Relaxed structures: Pnnm CaBr2(100) on P212121 BaSiO3(001)

4 cells of CaBr2(100) on 5 of BaSiO3(001), with [010] along [110]; the film is strained by +4.5% and +1.9% in the plane and −4.7% along its normal. The learned potential PET-MAD placed the film on the substrate, for up to three pairs of terminations. DFT then relaxed up to 6 Å on each side of the interface, with the rest of the substrate held and the rest of the film rigid, and the same atoms of each slab alone.

The interface (30 Ba, 48 Br, 24 Ca, 90 O and 30 Si atoms), relaxed in r2SCAN+rVV10:
222
Lattice="4.5694 5.5765 0 -13.7083 11.153 0 0 0 51.2" pbc="T T F"
O -1.097 2.272 6.829
O -5.666 7.848 6.829
O -1.097 7.848 6.829
O -10.235 13.425 6.829
O -5.666 13.425 6.829
Ba -3.311 3.793 7.119
Ba 1.258 3.793 7.119
Ba -7.881 9.37 7.119
Ba -3.311 9.37 7.119
Ba -7.881 14.946 7.119
O -5.672 5.154 7.616
O -1.102 5.154 7.616
O 3.467 5.154 7.616
O -10.241 10.731 7.616
O -5.672 10.731 7.616
Si -0.798 1.128 7.885
Si -5.368 6.704 7.885
Si -0.798 6.704 7.885
Si -9.937 12.281 7.885
Si -5.368 12.281 7.885
O 0.84 1.173 8.266
O -3.729 6.75 8.266
O 0.84 6.75 8.266
O -8.299 12.326 8.266
O -3.729 12.326 8.266
O -1.443 1.515 9.395
O -6.013 7.092 9.395
O -1.443 7.092 9.395
O -10.582 12.668 9.395
O -6.013 12.668 9.395
Si -7.636 7.233 9.714
Si -3.067 7.233 9.714
Si 1.502 7.233 9.714
Si -12.206 12.809 9.714
Si -7.636 12.809 9.714
O -3.364 3.227 9.903
O 1.205 3.227 9.903
O -7.934 8.804 9.903
O -3.364 8.803 9.903
O -7.934 14.38 9.903
Ba -1.025 4.535 10.569
Ba 3.545 4.535 10.569
Ba -10.164 10.111 10.569
Ba -5.594 10.111 10.569
Ba -1.025 10.111 10.569
O -3.41 6.241 10.918
O 1.159 6.241 10.918
O -12.549 11.817 10.918
O -7.98 11.817 10.918
O -3.41 11.817 10.918
O -1.158 3.43 12.953
O -10.297 9.006 12.953
O -5.727 9.006 12.953
O -1.158 9.006 12.953
O -10.297 14.583 12.953
Ba 1.054 1.756 13.276
Ba -8.085 7.333 13.276
Ba -3.515 7.333 13.276
Ba 1.054 7.333 13.276
Ba -8.085 12.909 13.276
O -5.74 6.024 13.864
O -1.171 6.024 13.864
O 3.398 6.024 13.864
O -10.31 11.601 13.864
O -5.74 11.601 13.864
Si -1.471 4.471 14.127
Si 3.098 4.471 14.127
Si -10.61 10.048 14.127
Si -6.041 10.048 14.127
Si -1.471 10.048 14.127
O -3.093 4.358 14.495
O 1.476 4.358 14.495
O -7.663 9.934 14.495
O -3.093 9.934 14.495
O -7.663 15.511 14.495
O -0.809 4.007 15.585
O -9.948 9.584 15.585
O -5.378 9.584 15.585
O -0.809 9.584 15.585
O -9.948 15.16 15.585
Si -3.756 3.893 15.954
Si 0.814 3.893 15.954
Si -8.325 9.47 15.954
Si -3.756 9.47 15.954
Si -8.325 15.046 15.954
O 1.114 2.341 16.217
O -8.025 7.917 16.217
O -3.456 7.917 16.217
O 1.114 7.917 16.217
O -8.025 13.494 16.217
Ba -1.231 1.032 16.804
Ba -5.8 6.609 16.804
Ba -1.231 6.609 16.804
Ba -10.369 12.185 16.804
Ba -5.8 12.185 16.804
O -3.443 4.935 17.127
O 1.127 4.935 17.127
O -12.581 10.512 17.127
O -8.012 10.512 17.127
O -3.443 10.512 17.127
O -1.154 2.151 19.135
O -10.225 13.32 19.139
O -5.687 13.278 19.136
O -1.216 7.676 19.212
O -5.431 7.59 19.272
Ba -3.298 3.829 19.526
Ba 1.277 3.798 19.464
Ba -7.903 9.371 19.485
Ba -3.334 9.38 19.511
Ba -7.894 14.985 19.495
O -10.193 10.703 19.998
O -5.671 10.686 20.108
O -1.053 5.12 20.184
O 3.436 5.157 20.157
Si -0.811 1.144 20.331
O -5.694 5.048 20.281
Si -9.892 12.254 20.286
Si -5.36 12.252 20.317
Si -0.791 6.691 20.396
Si -5.308 6.592 20.51
O 0.83 1.239 20.593
O -8.294 6.796 20.621
O -8.275 12.375 20.634
O 0.827 6.899 20.693
O -3.75 6.5 21.115
O -10.572 12.656 21.746
O -1.449 1.683 21.777
O -6.01 12.732 21.769
O -6.065 7.146 21.878
O -1.413 7.131 21.888
Si -12.206 12.776 22.087
Si -7.649 12.803 22.136
Si -7.725 7.206 22.156
Si 1.485 7.292 22.197
O 1.246 3.196 22.284
O -8.021 8.77 22.348
Si -2.992 7.248 22.386
O -3.358 8.802 22.424
O -7.962 14.358 22.368
O -3.412 3.271 22.46
Ba -0.888 4.447 22.885
Ba 3.539 4.569 22.943
Ba -10.191 10.118 22.931
Ba -5.698 10.1 22.929
Ba -1.132 10.134 22.977
O -3.499 11.638 23.197
O -12.566 11.664 23.155
O -7.952 11.691 23.225
O 1.215 6.134 23.251
O -3.092 6.444 23.79
Br -5.787 7.569 25.447
Br -11.536 13.754 25.494
Br -1.936 3.959 25.94
Ca -3.141 6.574 25.96
Br -8.896 9.947 26.026
Ca -9.791 12.355 27.216
Ca 0.538 4.047 27.336
Ca -6.399 9.501 27.366
Br -0.296 6.699 27.954
Br -3.605 9.258 27.998
Br -7.088 12.188 28.259
Br -4.391 5.088 28.646
Br -0.915 2.081 28.832
Br -11.368 10.541 28.779
Br -10.724 14.609 28.831
Br -7.863 7.693 28.901
Ca 1.04 8.235 30.035
Ca -2.31 10.859 30.097
Ca -5.78 13.771 30.258
Ca -9.213 16.528 30.312
Br 2.005 5.804 31.619
Br -1.422 8.592 31.619
Br -4.849 11.38 31.619
Br -8.277 14.169 31.619
Br -1.996 4.415 31.91
Br -5.423 7.203 31.91
Br -8.85 9.991 31.91
Br -12.277 12.779 31.91
Ca 0.502 3.992 33.335
Ca -2.925 6.781 33.335
Ca -6.352 9.569 33.335
Ca -9.78 12.357 33.335
Br -0.427 6.36 34.761
Br -3.854 9.149 34.761
Br -7.281 11.937 34.761
Br -10.708 14.725 34.761
Br -0.995 2.174 35.053
Br -4.422 4.962 35.053
Br -7.849 7.751 35.053
Br -11.276 10.539 35.053
Ca 1.077 8.171 36.48
Ca -2.35 10.959 36.48
Ca -5.777 13.748 36.48
Ca -9.204 16.536 36.48
Br 2.005 5.804 37.903
Br -1.422 8.592 37.903
Br -4.849 11.38 37.903
Br -8.277 14.169 37.903
Br -1.996 4.415 38.194
Br -5.423 7.203 38.194
Br -8.85 9.991 38.194
Br -12.277 12.779 38.194
Ca 0.496 3.971 39.614
Ca -2.932 6.76 39.614
Ca -6.359 9.548 39.614
Ca -9.786 12.336 39.614
Br -0.478 6.272 41.114
Br -3.905 9.06 41.114
Br -7.332 11.848 41.114
Br -10.76 14.636 41.114
Br -0.956 2.201 41.358
Br -4.383 4.989 41.358
Br -7.81 7.777 41.358
Br -11.237 10.565 41.358
Ca 1.018 8.087 42.765
Ca -2.409 10.875 42.765
Ca -5.836 13.663 42.765
Ca -9.263 16.451 42.765
Br 2.311 6.175 44.373
Br -1.116 8.963 44.373
Br -4.543 11.752 44.373
Br -7.97 14.54 44.373

The strained slab of Pnnm CaBr2(100) alone (48 Br and 24 Ca atoms), relaxed in r2SCAN+rVV10:
72
Lattice="4.5694 5.5765 0 -13.7083 11.153 0 0 0 32" pbc="T T F"
Br -1.691 4.769 6.533
Br -5.123 7.565 6.532
Br -8.537 10.363 6.53
Br -11.972 13.136 6.535
Ca 0.444 3.897 8.147
Ca -2.983 6.69 8.14
Ca -6.411 9.48 8.148
Ca -9.835 12.265 8.148
Br -0.393 6.384 9.553
Br -3.816 9.161 9.558
Br -7.25 11.944 9.57
Br -10.678 14.733 9.564
Br -1.065 2.072 9.779
Br -4.487 4.867 9.782
Br -7.922 7.648 9.774
Br -11.349 10.433 9.772
Ca 1.065 8.155 11.295
Ca -2.361 10.944 11.294
Ca -5.788 13.732 11.295
Ca -9.215 16.52 11.295
Br 2.001 5.807 12.716
Br -1.426 8.595 12.716
Br -4.853 11.383 12.716
Br -8.28 14.172 12.716
Br -1.999 4.418 13.007
Br -5.426 7.206 13.007
Br -8.853 9.994 13.007
Br -12.28 12.782 13.007
Ca 0.498 3.995 14.433
Ca -2.929 6.784 14.433
Ca -6.356 9.572 14.433
Ca -9.783 12.36 14.433
Br -0.43 6.363 15.858
Br -3.857 9.152 15.858
Br -7.284 11.94 15.858
Br -10.711 14.728 15.858
Br -0.998 2.177 16.151
Br -4.425 4.965 16.151
Br -7.852 7.754 16.151
Br -11.279 10.542 16.151
Ca 1.073 8.174 17.578
Ca -2.353 10.962 17.578
Ca -5.781 13.751 17.578
Ca -9.208 16.539 17.578
Br 2.001 5.807 19.001
Br -1.426 8.595 19.001
Br -4.853 11.383 19.001
Br -8.28 14.172 19.001
Br -1.999 4.418 19.292
Br -5.426 7.206 19.292
Br -8.853 9.994 19.292
Br -12.28 12.782 19.292
Ca 0.492 3.974 20.712
Ca -2.935 6.762 20.712
Ca -6.362 9.551 20.712
Ca -9.789 12.339 20.712
Br -0.482 6.275 22.212
Br -3.909 9.063 22.212
Br -7.336 11.851 22.212
Br -10.763 14.639 22.212
Br -0.959 2.204 22.456
Br -4.386 4.992 22.456
Br -7.813 7.78 22.456
Br -11.24 10.568 22.456
Ca 1.015 8.09 23.862
Ca -2.412 10.878 23.862
Ca -5.84 13.666 23.862
Ca -9.267 16.454 23.862
Br 2.308 6.178 25.47
Br -1.119 8.966 25.47
Br -4.546 11.755 25.47
Br -7.973 14.543 25.47
